Relaxed point defects in ZnAlON (Pmn21)

Each is one defect in a periodic cell, named by the atoms that it adds and removes. Nearby atoms may have rearranged, and its site needn't be the most stable one. Unless it was free, the lattice is the bulk crystal's, which may come from another functional.

N in place of one Al atom (Al15N17O16Zn16, charge +1, atomic moments summing to 0.7 μB), loosely relaxed in r2SCAN:
64
Lattice="-6.2796 5.4902 5.0966 -6.2796 5.4902 -5.0966 -6.2796 -5.4902 5.0966" pbc="T T T"
N -6.288 5.173 -3.22
Al -7.881 5.931 -2.555
Zn -6.29 3.333 -2.536
N -7.926 5.813 -0.679
O -9.438 3.302 -0.519
O -6.287 3.312 -0.503
N -11.323 5.823 -0.54
Zn -11.003 2.137 -0.042
Zn -7.854 2.18 -0.004
Zn -4.718 2.179 -0.005
Al -9.483 5.001 0.03
Al -6.288 5.058 -0.016
Zn -10.992 7.77 0.01
N -12.568 5.502 0.104
N -12.568 5.325 1.52
N -6.289 -0.421 1.814
N -9.37 -0.324 1.906
N -3.207 -0.324 1.906
N -9.44 5.133 1.865
N -6.289 5.144 1.854
O -14.159 2.176 2.023
O -10.98 2.177 2.022
O -14.15 7.711 2.024
O -10.99 7.711 2.024
O -7.839 2.141 2.081
O -4.737 2.139 2.081
Zn -12.57 3.326 2.269
Zn -9.38 -2.191 2.536
Zn -3.202 -2.192 2.536
Al -10.976 0.441 2.542
Al -7.765 0.398 2.543
Al -4.812 0.398 2.543
Zn -9.429 3.287 2.549
Zn -6.287 3.315 2.539
Al -7.858 5.912 2.537
Al -14.179 5.983 2.485
Al -10.958 5.982 2.485
Zn -6.292 -2.228 2.648
N -14.109 5.827 4.349
N -11.027 5.826 4.349
N -10.93 0.323 4.417
O -12.57 3.325 4.402
N -17.246 5.769 4.41
N -7.889 5.768 4.411
O -6.288 -2.399 4.561
O -9.416 -2.188 4.577
N -7.535 0.335 4.556
O -15.685 3.301 4.593
O -9.453 3.3 4.593
O -6.287 3.325 4.583
Al -12.568 5.016 5.035
Zn -7.852 -3.354 5.056
Al -9.373 -0.488 5.126
Zn -14.09 2.186 5.059
Zn -11.05 2.186 5.059
Zn -7.863 2.283 5.106
Al -15.67 5.051 5.092
Al -9.465 5.05 5.092
Al -6.287 5.068 5.091
N -9.417 -0.356 6.962
O -14.143 2.149 7.091
O -10.999 2.149 7.091
Zn -9.429 -2.202 7.645
Al -11 0.422 7.633

N in place of one Al atom (Al15N17O16Zn16, charge -1, atomic moments summing to 0.7 μB), loosely relaxed in r2SCAN:
64
Lattice="-6.2796 5.4902 5.0966 -6.2796 5.4902 -5.0966 -6.2796 -5.4902 5.0966" pbc="T T T"
N -6.261 5.178 -3.248
Al -7.853 5.931 -2.584
Zn -6.294 3.343 -2.546
N -10.793 5.961 -0.767
N -7.778 5.809 -0.717
O -9.353 3.32 -0.515
O -6.262 3.308 -0.507
Zn -4.704 2.13 -0.09
Al -9.4 5.086 -0.06
Zn -11.002 7.678 -0.057
Zn -10.907 2.178 -0.007
Al -6.248 5.051 -0.008
Zn -7.821 2.198 0.054
N -12.78 5.243 1.665
N -6.248 -0.343 1.842
N -3.136 -0.327 1.787
N -9.44 5.141 1.822
N -9.36 -0.314 1.93
O -4.725 2.188 1.933
N -6.295 5.155 1.864
O -14.152 2.186 2.024
O -11.023 7.704 2.008
O -7.828 2.136 2.135
O -10.99 2.195 2.053
O -14.172 7.725 2.089
Al -11.046 5.938 2.348
Zn -12.593 3.341 2.427
Zn -9.409 -2.2 2.514
Zn -3.206 -2.133 2.546
Al -10.97 0.446 2.549
Al -4.679 0.46 2.547
Zn -9.409 3.312 2.528
Zn -6.256 3.31 2.542
Al -7.874 5.937 2.516
Zn -6.258 -2.164 2.572
Al -7.757 0.392 2.641
Al -14.259 6.001 2.591
N -11.037 5.784 4.263
O -6.203 -2.625 4.38
N -10.947 0.324 4.417
N -17.227 5.793 4.434
N -7.879 5.806 4.377
N -14.124 5.855 4.432
O -12.559 3.325 4.495
O -9.439 -2.183 4.554
N -7.765 0.377 4.649
O -15.652 3.349 4.604
O -9.417 3.294 4.558
O -6.271 3.358 4.579
Zn -14.126 2.166 5.037
Al -9.443 5.05 5.015
Zn -7.83 -3.282 5.058
Zn -11 2.184 5.058
Al -12.562 5.043 5.065
Al -15.675 5.061 5.133
Al -6.281 5.102 5.071
Al -9.429 -0.489 5.161
Zn -7.808 2.277 5.162
N -7.133 -0.599 5.498
N -9.481 -0.346 7.01
O -14.156 2.169 7.06
O -10.965 2.163 7.066
Zn -9.45 -2.207 7.669
Al -11.027 0.456 7.667

N in place of one Al atom (Al15N17O16Zn16, charge -3, atomic moments summing to 0.7 μB), loosely relaxed in r2SCAN:
64
Lattice="-6.2796 5.4902 5.0966 -6.2796 5.4902 -5.0966 -6.2796 -5.4902 5.0966" pbc="T T T"
N -6.262 5.129 -3.276
Zn -6.207 3.286 -2.574
Al -7.837 5.883 -2.57
N -10.845 5.87 -0.779
N -7.806 5.782 -0.706
O -9.405 3.297 -0.565
O -6.279 3.27 -0.555
Zn -10.878 2.059 -0.05
Zn -7.848 2.132 -0.105
Zn -4.774 2.103 0.027
O -12.475 3.006 -0.027
Zn -12.374 4.931 0
Al -9.384 5.034 -0.043
Al -6.279 4.993 -0.025
Zn -10.949 7.641 -0.031
N -6.245 -0.148 1.701
N -9.437 -0.394 1.776
N -3.115 -0.354 1.821
N -9.406 5.093 1.826
N -6.265 5.083 1.837
O -7.844 2.208 1.867
O -14.148 2.103 2.039
O -4.664 2.2 2.033
N -12.532 5.189 1.963
O -10.949 7.661 1.994
O -10.896 2.092 2.074
O -14.117 7.688 2.117
Zn -12.522 3.252 2.285
Al -7.835 0.395 2.39
Zn -9.262 -2.2 2.529
Zn -3.286 -2.183 2.507
Al -10.951 0.374 2.53
Al -4.722 0.414 2.478
Zn -6.289 3.23 2.511
Zn -15.637 3.267 2.523
Zn -9.382 3.255 2.538
Al -14.11 5.902 2.512
Al -10.952 5.919 2.507
Al -7.835 5.892 2.494
N -7.793 -0.391 4.158
N -8.309 0.928 4.156
N -17.234 5.731 4.332
N -11.009 0.239 4.39
N -14.15 5.777 4.36
N -10.956 5.821 4.355
N -7.836 5.764 4.367
O -15.652 3.261 4.541
O -12.535 3.285 4.475
O -9.511 -2.302 4.576
O -6.261 3.295 4.574
O -9.472 3.361 4.561
Zn -7.855 -3.341 4.992
Al -15.684 4.983 5.032
Al -12.535 5.017 5.022
Al -6.254 5.047 5.043
Al -9.452 -0.554 5.066
Zn -11.012 2.143 5.058
Zn -14.037 2.168 5.108
Al -9.425 5.069 5.054
Zn -7.888 2.395 5.267
N -9.374 -0.393 6.908
O -10.87 2.058 7.017
O -14.191 2.07 7.059
Al -10.966 0.398 7.563

Zn in place of one O atom (Al16N16O15Zn17, charge +2), loosely relaxed in r2SCAN:
64
Lattice="-6.2796 5.4902 5.0966 -6.2796 5.4902 -5.0966 -6.2796 -5.4902 5.0966" pbc="T T T"
N -6.28 5.153 -3.215
Zn -6.28 3.306 -2.552
Al -7.85 5.919 -2.565
Zn -9.379 3.335 -2.538
N -7.857 5.835 -0.68
N -10.969 5.866 -0.692
O -9.411 3.326 -0.516
O -6.281 3.33 -0.517
Zn -10.911 2.146 -0.12
Zn -7.847 2.228 0.002
Zn -4.714 2.229 0.003
Al -9.439 5.047 0.001
Al -6.281 5.064 0.003
Zn -11.027 7.702 -0.001
Al -12.56 10.539 0.015
Zn -12.554 3.309 1.714
N -12.56 5.22 1.815
N -9.418 -0.331 1.868
N -6.281 -0.323 1.904
N -3.143 -0.33 1.868
N -9.423 5.153 1.869
N -6.281 5.152 1.866
O -14.121 2.178 2.02
O -10.992 2.174 2.011
O -7.856 2.188 2.027
O -4.706 2.188 2.028
O -14.134 7.675 2.035
O -10.986 7.676 2.034
Zn -6.28 -2.185 2.514
Al -10.99 0.428 2.532
Al -7.876 0.46 2.549
Al -4.685 0.46 2.548
Zn -9.421 3.305 2.541
Zn -6.281 3.304 2.538
Al -14.136 5.939 2.534
Al -10.984 5.939 2.535
Zn -9.464 -2.154 2.562
Al -7.846 5.883 2.57
Zn -12.58 2.938 4.045
N -10.985 0.345 4.417
N -7.873 0.376 4.405
N -17.269 5.794 4.425
N -14.135 5.849 4.414
N -7.851 5.795 4.426
N -10.985 5.851 4.414
O -9.429 -2.164 4.584
O -15.702 3.317 4.59
O -9.421 3.319 4.591
O -6.282 3.322 4.578
O -6.28 -2.152 4.662
Zn -7.927 -3.342 4.978
Al -6.281 -0.329 5.016
Al -9.402 -0.442 5.098
Zn -7.818 2.212 5.096
Al -15.698 5.055 5.104
Al -9.424 5.057 5.105
Al -12.559 5.287 5.166
Zn -14.422 2.047 5.29
Zn -10.713 2.055 5.28
N -9.417 -0.337 6.966
O -14.146 2.171 7.224
O -10.976 2.172 7.219
Zn -9.419 -2.185 7.636
Al -10.996 0.394 7.665

Zn in place of one O atom (Al16N16O15Zn17, charge +4), relaxed in r2SCAN:
64
Lattice="-6.2796 5.4902 5.0966 -6.2796 5.4902 -5.0966 -6.2796 -5.4902 5.0966" pbc="T T T"
N -6.263 5.194 -3.208
Zn -6.242 3.346 -2.574
Zn -9.391 3.36 -2.57
Al -7.82 5.951 -2.517
N -7.837 5.798 -0.654
O -9.387 3.291 -0.55
N -10.962 5.835 -0.644
O -6.274 3.304 -0.536
Zn -10.876 2.121 -0.126
Zn -4.705 2.224 -0.089
Zn -7.842 2.254 0.007
Al -9.418 5.002 0.011
Al -6.262 5.041 0.016
Zn -11.008 7.678 0.004
Al -12.539 10.544 0.029
Al -6.207 -0.044 0.165
Zn -12.33 3.221 1.834
N -9.399 -0.379 1.92
N -6.265 -0.381 1.934
N -3.114 -0.288 1.892
N -12.574 5.138 1.891
N -9.401 5.125 1.879
N -6.259 5.123 1.881
O -10.844 2.117 1.973
O -7.827 2.123 1.994
O -4.809 2.105 1.979
O -10.978 7.647 2.039
O -14.111 7.739 2.015
O -14.092 2.285 2.193
Al -14.128 6.046 2.448
Al -10.959 5.907 2.542
Zn -9.442 -2.204 2.589
Zn -6.244 -2.23 2.553
Al -10.967 0.419 2.562
Al -7.859 0.419 2.585
Al -4.674 0.416 2.597
Zn -9.357 3.289 2.557
Zn -6.312 3.292 2.556
Al -7.823 5.85 2.595
Zn -13.963 3.823 3.53
N -10.976 0.333 4.434
N -7.838 0.378 4.444
N -14.091 5.708 4.379
N -17.24 5.777 4.42
N -10.954 5.831 4.415
N -7.828 5.803 4.453
O -9.39 -2.178 4.649
O -15.578 3.302 4.618
O -9.432 3.33 4.597
O -6.237 3.322 4.586
O -6.239 -2.176 4.693
Zn -7.841 -3.331 4.955
Al -9.386 -0.427 5.082
Al -6.272 -0.379 5.061
Zn -7.8 2.24 5.064
Al -9.392 5.064 5.133
Zn -10.713 2.05 5.207
Al -15.734 5.042 5.181
Zn -14.418 1.916 5.378
N -9.386 -0.34 6.974
O -10.958 2.163 7.16
Zn -9.643 -2.228 7.295
O -14.116 2.147 7.261
Al -10.988 0.399 7.662

Zn in place of one O atom (Al16N16O15Zn17, charge -2), loosely relaxed in r2SCAN:
64
Lattice="-6.2796 5.4902 5.0966 -6.2796 5.4902 -5.0966 -6.2796 -5.4902 5.0966" pbc="T T T"
N -6.296 5.147 -3.196
Al -7.865 5.966 -2.566
Zn -6.284 3.311 -2.507
Zn -9.411 3.357 -2.541
N -10.978 5.849 -0.698
N -7.867 5.884 -0.674
O -6.303 3.345 -0.475
O -9.398 3.392 -0.522
Zn -10.971 2.165 -0.256
Zn -4.717 2.22 0.025
Al -9.428 5.093 0.014
Al -6.275 5.116 -0.009
Al -12.583 10.513 0.03
Zn -7.912 2.277 0.064
Zn -11.046 7.65 0.057
O -14.243 2.118 1.846
O -10.836 2.056 1.757
N -12.581 5.352 1.774
N -9.403 -0.368 1.862
N -6.291 -0.255 1.89
N -3.158 -0.318 1.871
N -9.448 5.148 1.884
N -6.288 5.15 1.862
O -4.722 2.202 2.046
Zn -12.531 3.312 2.047
O -7.87 2.194 2.075
O -14.142 7.707 2.058
O -10.984 7.691 2.087
Al -10.972 0.445 2.511
Al -4.711 0.46 2.544
Al -14.145 5.959 2.542
Zn -9.406 -2.173 2.571
Al -7.876 0.444 2.551
Zn -15.631 3.283 2.558
Zn -9.567 3.275 2.603
Zn -6.3 3.304 2.568
Al -11.017 5.93 2.552
Al -7.864 5.878 2.575
Zn -12.404 3.068 4.263
N -10.94 0.262 4.39
N -7.872 0.32 4.399
N -17.308 5.733 4.436
N -11.024 5.845 4.433
N -7.857 5.769 4.426
N -14.217 5.952 4.416
O -9.437 -2.199 4.593
O -15.877 3.329 4.564
O -9.173 3.332 4.588
O -6.271 3.296 4.603
Zn -7.836 -3.331 4.917
O -6.274 -2.163 4.872
Al -6.279 -0.396 5.04
Al -9.403 -0.482 5.098
Zn -7.76 2.129 5.135
Al -15.728 5.045 5.102
Al -9.432 5.029 5.106
Al -12.664 5.257 5.135
Zn -10.673 2.106 5.239
Zn -14.318 2.266 5.182
Zn -12.498 3.198 6.742
N -9.415 -0.349 6.965
O -14.177 2.134 7.32
O -10.905 2.124 7.469
Al -10.994 0.364 7.692

Zn in place of one O atom (Al16N16O15Zn17, charge -4), loosely relaxed in r2SCAN:
64
Lattice="-6.2796 5.4902 5.0966 -6.2796 5.4902 -5.0966 -6.2796 -5.4902 5.0966" pbc="T T T"
N -6.289 5.168 -3.217
Al -7.902 5.928 -2.626
Zn -6.221 3.369 -2.466
N -7.922 5.742 -0.769
N -11.008 5.793 -0.73
O -9.392 3.297 -0.512
O -6.253 3.383 -0.431
Zn -11.055 2.147 -0.257
Zn -7.838 2.174 -0.099
Al -9.449 5.019 -0.061
Al -6.317 5.159 -0.012
Zn -11.075 7.614 0.004
Al -12.576 10.48 0.03
Zn -4.686 2.272 0.061
N -3.181 -0.363 1.81
N -6.283 -0.308 1.826
O -14.322 2.102 1.828
O -10.886 2.118 1.78
N -9.427 5.244 1.79
N -12.558 5.337 1.807
N -9.417 -0.328 1.874
O -7.822 2.156 1.942
N -6.304 5.176 1.871
O -10.965 7.732 2.027
O -4.763 2.174 2.079
Zn -12.622 3.313 2.186
Zn -9.469 3.316 2.319
O -14 7.694 2.342
Zn -3.196 -2.274 2.412
Al -7.835 0.436 2.507
Al -4.726 0.402 2.512
Al -10.995 0.499 2.489
Zn -15.685 3.291 2.54
Al -10.986 5.989 2.514
Zn -9.427 -2.12 2.595
Zn -6.347 3.311 2.576
Al -14.116 5.93 2.584
Al -7.868 5.926 2.603
O -9.135 3.512 4.184
N -7.843 0.343 4.36
N -11.047 0.449 4.366
Zn -12.246 2.809 4.383
N -14.115 5.743 4.442
N -10.933 5.968 4.382
N -17.269 5.638 4.476
N -7.808 5.801 4.455
O -9.508 -2.019 4.634
O -6.345 3.243 4.637
O -15.844 3.25 4.573
Zn -7.897 -3.261 4.853
O -6.331 -2.152 5.009
Al -9.406 5.046 5.026
Al -6.307 -0.403 5.068
Al -9.446 -0.272 5.118
Zn -14.275 2.142 5.082
Al -15.69 4.966 5.12
Al -12.459 5.109 5.058
Zn -7.964 2.186 5.221
Zn -10.337 2.237 5.42
Zn -12.545 3.115 6.774
N -9.434 -0.317 7.008
O -14.201 2.203 7.609
Al -11.023 0.41 7.74
O -11.186 2.181 7.869

Zn in place of one O atom (Al16N16O15Zn17, charge +3, atomic moments summing to 0.6 μB), loosely relaxed in r2SCAN:
64
Lattice="-6.2796 5.4902 5.0966 -6.2796 5.4902 -5.0966 -6.2796 -5.4902 5.0966" pbc="T T T"
N -6.281 5.151 -3.22
Zn -6.281 3.298 -2.562
Al -7.885 5.886 -2.64
Zn -9.383 3.335 -2.51
N -10.969 5.876 -0.701
N -7.797 5.916 -0.702
O -6.281 3.314 -0.52
O -9.397 3.358 -0.501
Zn -10.959 2.207 -0.082
Zn -7.864 2.211 -0.004
Zn -4.698 2.211 -0.003
Al -9.436 5.081 -0.003
Zn -11.048 7.712 -0.016
Al -6.281 4.998 0.053
N -12.561 5.268 1.812
N -9.395 -0.346 1.854
N -6.281 -0.336 1.865
N -3.167 -0.347 1.854
N -9.409 5.18 1.857
N -6.281 5.153 1.889
O -11.027 2.176 2.049
O -7.858 2.187 2.014
O -4.704 2.187 2.014
Zn -12.56 3.406 2.007
O -14.145 7.698 2.022
O -10.976 7.698 2.022
O -14.094 2.176 2.052
Al -10.957 0.396 2.457
Al -7.862 0.46 2.535
Al -4.699 0.46 2.535
Zn -9.416 3.319 2.512
Zn -6.281 3.295 2.541
Al -14.145 5.965 2.522
Al -10.977 5.965 2.522
Zn -9.458 -2.154 2.587
Zn -6.281 -2.171 2.552
Al -7.842 5.905 2.587
Zn -12.564 1.879 3.959
N -11.046 0.427 4.394
N -7.873 0.386 4.395
N -17.268 5.845 4.445
N -14.137 5.839 4.395
N -10.984 5.839 4.395
N -7.853 5.845 4.446
O -9.446 -2.131 4.596
O -6.282 -2.127 4.643
O -15.736 3.346 4.552
O -9.386 3.346 4.551
O -6.281 3.35 4.568
Zn -7.883 -3.282 5.014
Al -6.281 -0.34 5.029
Al -9.406 -0.408 5.093
Zn -7.793 2.222 5.081
Al -15.701 5.072 5.086
Al -9.42 5.072 5.086
Al -6.281 5.074 5.096
Al -12.56 5.31 5.135
Zn -14.514 2.14 5.346
Zn -10.61 2.142 5.344
N -9.432 -0.31 6.954
O -14.141 2.185 7.23
O -10.981 2.185 7.229
Zn -9.425 -2.171 7.609
Al -10.999 0.415 7.683

Zn in place of one O atom (Al16N16O15Zn17, charge +1, atomic moments summing to 0.6 μB), loosely relaxed in r2SCAN:
64
Lattice="-6.2796 5.4902 5.0966 -6.2796 5.4902 -5.0966 -6.2796 -5.4902 5.0966" pbc="T T T"
N -6.281 5.155 -3.211
Zn -6.281 3.305 -2.551
Al -7.857 5.942 -2.579
Zn -9.377 3.34 -2.53
N -10.964 5.862 -0.701
N -7.86 5.859 -0.69
O -9.397 3.337 -0.52
O -6.283 3.343 -0.514
Zn -10.924 2.146 -0.148
Zn -7.85 2.226 0.005
Zn -4.716 2.226 0.005
Al -9.432 5.059 -0.004
Al -6.283 5.087 -0.009
Zn -11.012 7.691 0.003
Al -12.561 10.527 0.02
N -12.562 5.273 1.766
N -9.413 -0.343 1.862
N -6.28 -0.299 1.911
N -3.148 -0.337 1.863
O -10.908 2.138 1.885
O -14.196 2.151 1.907
Zn -12.543 3.316 1.857
N -9.427 5.154 1.867
N -6.283 5.155 1.861
O -7.851 2.194 2.029
O -4.71 2.195 2.03
O -14.139 7.681 2.037
O -10.984 7.68 2.039
Zn -6.284 -2.182 2.488
Al -10.982 0.449 2.513
Al -7.878 0.463 2.544
Al -4.684 0.465 2.545
Zn -15.677 3.299 2.535
Zn -9.446 3.297 2.536
Zn -6.281 3.305 2.542
Al -14.125 5.937 2.526
Al -10.998 5.935 2.528
Zn -9.467 -2.152 2.574
Al -7.852 5.87 2.58
Zn -12.572 2.967 4.119
N -10.983 0.365 4.404
N -7.88 0.372 4.395
N -17.269 5.766 4.422
N -14.132 5.848 4.412
N -10.992 5.849 4.414
N -7.852 5.769 4.429
O -9.444 -2.156 4.584
O -15.687 3.3 4.593
O -9.436 3.304 4.595
O -6.281 3.307 4.586
O -6.28 -2.151 4.651
Zn -7.912 -3.341 4.961
Al -6.282 -0.341 5.006
Al -9.41 -0.433 5.093
Zn -7.829 2.201 5.098
Al -15.691 5.04 5.1
Al -9.431 5.045 5.101
Al -12.562 5.245 5.168
Zn -14.344 2.079 5.342
Zn -10.771 2.075 5.324
N -9.417 -0.335 6.963
O -14.167 2.159 7.297
O -10.959 2.162 7.277
Al -10.993 0.381 7.671

Zn in place of one O atom (Al16N16O15Zn17, charge -1, atomic moments summing to 0.6 μB), relaxed in r2SCAN:
64
Lattice="-6.2796 5.4902 5.0966 -6.2796 5.4902 -5.0966 -6.2796 -5.4902 5.0966" pbc="T T T"
N -6.284 5.154 -3.2
Al -7.866 5.956 -2.576
Zn -9.396 3.347 -2.518
Zn -6.282 3.31 -2.527
N -10.974 5.842 -0.699
N -7.874 5.847 -0.684
O -9.401 3.349 -0.512
O -6.286 3.343 -0.488
Zn -10.983 2.167 -0.194
Zn -7.882 2.249 0.04
Zn -4.696 2.238 0.03
Al -9.437 5.06 0.007
Al -6.28 5.104 -0.009
Zn -11.045 7.656 0.031
Al -12.566 10.522 0.028
O -14.255 2.112 1.843
O -10.855 2.095 1.821
N -12.566 5.345 1.771
N -9.406 -0.351 1.866
N -6.284 -0.26 1.885
N -3.157 -0.339 1.868
N -9.437 5.146 1.877
N -6.283 5.155 1.861
Zn -12.555 3.326 2.046
O -7.857 2.197 2.058
O -4.716 2.197 2.05
O -14.143 7.701 2.055
O -10.982 7.698 2.062
Al -10.976 0.458 2.516
Al -7.871 0.451 2.548
Al -4.698 0.454 2.548
Al -11.003 5.944 2.535
Al -14.129 5.951 2.532
Zn -9.436 -2.155 2.578
Zn -15.634 3.284 2.556
Zn -9.51 3.286 2.569
Zn -6.286 3.306 2.555
Al -7.859 5.87 2.583
Zn -12.506 3.021 4.262
N -10.959 0.329 4.407
N -7.872 0.345 4.397
N -17.285 5.755 4.431
N -7.846 5.761 4.429
N -14.166 5.896 4.414
N -10.981 5.874 4.418
O -9.44 -2.164 4.588
O -15.813 3.317 4.586
O -9.298 3.316 4.598
O -6.279 3.303 4.596
Zn -7.853 -3.327 4.919
O -6.281 -2.163 4.853
Al -6.283 -0.39 5.036
Al -9.402 -0.451 5.101
Zn -7.788 2.161 5.122
Al -15.71 5.045 5.105
Al -9.42 5.043 5.106
Al -12.582 5.294 5.136
Zn -14.371 2.142 5.263
Zn -10.706 2.094 5.297
Zn -12.551 3.212 6.79
N -9.411 -0.346 6.97
O -14.207 2.133 7.328
O -10.903 2.129 7.354
Al -10.988 0.371 7.686

Zn in place of one N atom (Al16N15O16Zn17, charge +1), loosely relaxed in r2SCAN:
64
Lattice="-6.2796 5.4902 5.0966 -6.2796 5.4902 -5.0966 -6.2796 -5.4902 5.0966" pbc="T T T"
N -6.277 5.12 -3.25
Zn -6.277 3.305 -2.56
Al -7.85 5.847 -2.575
N -10.898 5.929 -0.798
N -7.846 5.808 -0.695
O -9.463 3.341 -0.514
O -6.276 3.326 -0.536
Zn -11.012 2.189 0.009
Zn -7.866 2.26 -0.037
Zn -4.686 2.258 -0.038
Al -9.435 5.077 -0.02
Al -6.277 5.057 -0.012
Zn -11.009 7.701 0.011
Zn -12.558 4.602 1.466
N -9.425 -0.377 1.819
N -3.129 -0.38 1.817
N -9.464 5.175 1.858
N -6.276 5.155 1.853
O -14.211 2.052 2.004
O -10.908 2.055 2.008
O -7.874 2.264 1.971
O -4.682 2.263 1.97
O -10.956 7.728 2.05
N -6.277 -0.267 2.076
O -14.157 7.727 2.052
Zn -6.277 -2.28 2.156
Al -7.985 0.56 2.443
Al -4.568 0.559 2.441
Al -10.985 0.359 2.525
Zn -15.608 3.319 2.53
Zn -9.505 3.319 2.53
Zn -6.277 3.312 2.536
Al -7.847 5.903 2.543
Zn -9.376 -2.161 2.567
Zn -3.179 -2.163 2.568
Al -14.171 6.035 2.605
Al -10.941 6.036 2.602
Zn -12.56 2.957 2.97
Al -6.276 -0.321 4.132
N -7.935 0.439 4.3
N -10.987 0.317 4.405
N -17.271 5.838 4.403
N -7.843 5.838 4.399
N -14.11 5.859 4.461
N -11.001 5.858 4.458
O -9.37 -2.148 4.582
O -15.707 3.325 4.562
O -9.407 3.323 4.56
O -6.277 3.321 4.567
O -6.278 -1.988 4.791
Zn -7.823 -3.302 5.104
Al -9.398 -0.413 5.078
Zn -14.233 2.139 5.101
Zn -10.882 2.139 5.102
Zn -7.825 2.212 5.11
O -12.557 3.275 5.101
Al -9.398 5.05 5.064
Al -15.714 5.051 5.066
Al -6.278 5.059 5.076
Al -12.555 5.083 5.157
N -9.369 -0.315 6.957
O -14.173 2.142 7.158
O -10.941 2.141 7.159
Al -10.986 0.412 7.642

Zn in place of one N atom (Al16N15O16Zn17, charge +3), loosely relaxed in r2SCAN:
64
Lattice="-6.2796 5.4902 5.0966 -6.2796 5.4902 -5.0966 -6.2796 -5.4902 5.0966" pbc="T T T"
N -6.273 5.157 -3.243
Zn -6.277 3.334 -2.555
Al -7.827 5.901 -2.562
Zn -9.403 3.337 -2.533
N -10.941 5.876 -0.761
N -7.846 5.829 -0.692
O -9.447 3.328 -0.517
O -6.277 3.333 -0.534
Zn -10.993 2.194 -0.006
Zn -7.85 2.269 -0.008
Zn -4.705 2.259 -0.031
Al -9.423 5.062 -0.022
Al -6.275 5.067 -0.01
Zn -11.026 7.687 -0.009
Zn -12.662 4.659 1.303
N -3.091 -0.345 1.834
N -9.455 -0.354 1.85
N -9.434 5.154 1.858
N -6.276 5.165 1.855
N -6.273 -0.326 2.046
O -7.856 2.233 2.004
O -4.69 2.241 1.983
O -14.108 7.669 2.042
O -11.018 7.653 2.037
O -14.11 2.185 2.063
O -10.992 2.175 2.067
Al -10.999 0.407 2.541
Al -7.99 0.536 2.47
Al -4.552 0.548 2.455
Zn -9.426 3.32 2.546
Zn -6.272 3.328 2.545
Al -7.834 5.914 2.543
Zn -9.437 -2.17 2.561
Zn -15.683 3.324 2.55
Al -14.304 6.045 2.693
Al -10.838 6.012 2.661
Zn -12.544 2.905 2.96
Al -6.251 -0.44 3.989
N -10.981 0.34 4.41
N -7.858 0.365 4.362
N -17.27 5.856 4.409
N -7.84 5.853 4.402
N -10.992 5.843 4.482
N -14.126 5.856 4.503
O -9.387 -2.163 4.581
O -15.723 3.328 4.572
O -9.387 3.32 4.571
O -6.275 3.329 4.572
O -6.277 -2.032 4.795
O -12.558 3.318 4.85
Zn -7.844 -3.303 5.08
Al -9.408 -0.429 5.076
Zn -14.271 2.138 5.105
Zn -10.84 2.138 5.114
Zn -7.801 2.194 5.09
Al -9.374 5.049 5.083
Al -15.738 5.052 5.098
Al -6.277 5.069 5.083
Al -12.558 5.109 5.166
N -9.397 -0.33 6.958
O -14.189 2.163 7.132
O -10.927 2.165 7.138
Zn -12.56 3.157 7.186
Al -11.004 0.426 7.646

Zn in place of one N atom (Al16N15O16Zn17, charge +5), loosely relaxed in r2SCAN:
64
Lattice="-6.2796 5.4902 5.0966 -6.2796 5.4902 -5.0966 -6.2796 -5.4902 5.0966" pbc="T T T"
N -6.259 5.203 -3.269
Zn -6.26 3.382 -2.56
Al -7.817 5.95 -2.592
Zn -9.397 3.415 -2.533
N -10.899 5.901 -0.757
N -7.834 5.859 -0.719
O -6.256 3.344 -0.557
O -9.426 3.329 -0.533
Zn -10.981 2.215 0.003
Zn -7.818 2.308 0.045
Zn -4.707 2.264 -0.024
Al -9.402 5.07 -0.043
Al -6.278 5.076 -0.05
Zn -11.016 7.677 0.018
Al -12.514 10.539 -0.029
Zn -13.903 4.111 1.126
N -3.081 -0.292 1.813
N -9.385 5.147 1.829
N -6.218 5.131 1.812
N -9.413 -0.327 1.885
O -10.957 2.201 2.035
O -7.836 2.216 2.032
O -4.704 2.23 1.967
O -14.094 7.727 2.025
O -10.995 7.686 2.047
N -6.245 -0.341 2.081
O -14.096 2.302 2.06
Zn -9.392 -2.149 2.52
Al -10.979 0.437 2.5
Al -7.922 0.517 2.508
Al -4.563 0.54 2.471
Zn -9.398 3.325 2.549
Al -7.772 5.862 2.487
Zn -6.276 3.314 2.554
Zn -15.826 3.275 2.705
Al -10.619 6.12 2.697
Al -14.487 6.247 2.804
Zn -12.459 2.77 3.023
Al -6.2 -0.425 4.167
N -7.815 5.75 4.343
N -7.848 0.348 4.42
N -11.023 0.409 4.371
N -10.974 5.838 4.449
N -17.217 5.86 4.391
N -14.096 5.875 4.512
O -9.358 -2.137 4.594
O -15.701 3.338 4.647
O -9.373 3.301 4.566
O -6.238 3.317 4.569
Zn -7.857 -3.421 4.813
O -12.548 3.339 4.838
O -6.332 -2.052 4.888
Al -9.494 -0.363 4.958
Zn -14.236 2.142 5.138
Zn -10.834 2.178 5.141
Zn -7.779 2.208 5.081
Al -9.359 5.014 5.079
Al -15.706 5.063 5.142
Al -12.531 5.116 5.18
N -9.269 -0.389 6.921
O -10.87 2.145 7.148
O -14.135 2.148 7.178
Zn -12.51 3.174 7.237
Al -11.011 0.416 7.637
